ZnGeTeO6 (P312)

This crystal was modelled from CaGeTeO6 (P312; itself a constructed crystal) by replacing Ca by Zn.

How was it computed?
Our DFT code relaxed the cell in r2SCAN, with our DFT code's soft PAW datasets, plane waves to 500 eV, Gaussian smearing of 0.02 eV. That geometry also served for the hybrid HSE06 (our DFT code). A copy was also relaxed with PBEsol (our DFT code).

Computing times, on virtual CPUs of a shared AMD EPYC server
Method | k-points | One run
r2SCAN (our DFT code) | 5×5×5 | 27 s on 1 CPU
PBEsol (our DFT code) | 5×5×5 | 24 s on 1 CPU
r2SCAN+D3(BJ) (GPAW) | 5×5×5 | not given
DD-RSH-CAM (our DFT code) | 3×3×3 | 33 s on 1 CPU
HSE06 (our DFT code) | 4×4×4 | 67 s on 1 CPU
RPA@r2SCAN (VASP) | n/a | not given
HSE06+BSE (VASP) | 7×7×6 | not given
One run is the wall time to compute the 9-atom cell from scratch, at fixed geometry with those k-points, plus any analysis of its bands, orbitals and charges, which differs between methods. One run of DD-RSH-CAM (our DFT code) leaves out the run for its permittivity. Semilocal runs correct the energies, forces and stresses of HSE06 (our DFT code) for a coarse k-mesh, and a single run's time leaves them out. The time of a method with +BSE in its name includes its semilocal bands and screening, but not the run whose gap it borrows. The RPA's time for a cell covers about twenty starts of its program, on the primitive cell and several k-meshes, which count as one run.

Spin-orbit coupling is left out of the properties listed below, though the crystal holds Te. The HSE06 k-mesh is coarse, which can put its gap about 0.05 eV off.

What does the calculation predict?
Property | Method and value
Band gap (eV) | r2SCAN gives 2.70, HSE06 gives 3.93, PBEsol gives 1.80
Formation energy (eV/atom) | r2SCAN gives −1.433, PBEsol gives −1.349
Volume per atom (Å³) | r2SCAN gives 10.78, PBEsol gives 10.84
Mean static permittivity | r2SCAN gives 12.7, PBEsol gives 14.0
Bulk modulus (GPa) | PBEsol gives 145

In r2SCAN the gap is indirect; the valence edge is mainly O p; the conduction edge is mainly Zn s, O s and Te s. The hybrid DD-RSH-CAM in our DFT code disagrees on the band gap, giving 5.71 eV. Excitons were added by the Bethe-Salpeter equation (HSE06+BSE, in VASP), on r2SCAN bands moved rigidly to the gap of HSE06. The equation's k-mesh and limited bands can put its refractive index 5% off, or 10% near the absorption edge. HSE06's gap is often 1 to 3 eV too narrow in a wide-gap crystal, and about 1 eV in a thin film, which puts the excitons too low by as much, and an index up to 15% too high. In HSE06+BSE, the mean refractive index at 589 nm is 2.01.

What is known of its stability?
At 0 K, r2SCAN finds no imaginary vibration at the zone centre. The RPA's numerical error is about 5 meV per atom in a crystal with a clear gap and 15 in one without, or at times three times that, so it doesn't resolve smaller differences. In RPA@r2SCAN (VASP), at the r2SCAN geometry, this crystal's formation energy from the elements is −1.511 eV/atom.

Where are the atoms?
The crystal is trigonal (P312). Its primitive cell in POSCAR format:
ZnGeTeO6
1.0
4.981 0 0
-2.4905 4.3137 0
0 0 4.5156
O Zn Ge Te
6 1 1 1
Direct
0.0046 0.3598 0.7306
0.6402 0.6448 0.7306
0.3552 0.9954 0.7306
0.6402 0.9954 0.2694
0.3552 0.3598 0.2694
0.0046 0.6448 0.2694
0 0 0
0.3333 0.6667 0.5
0.6667 0.3333 0.5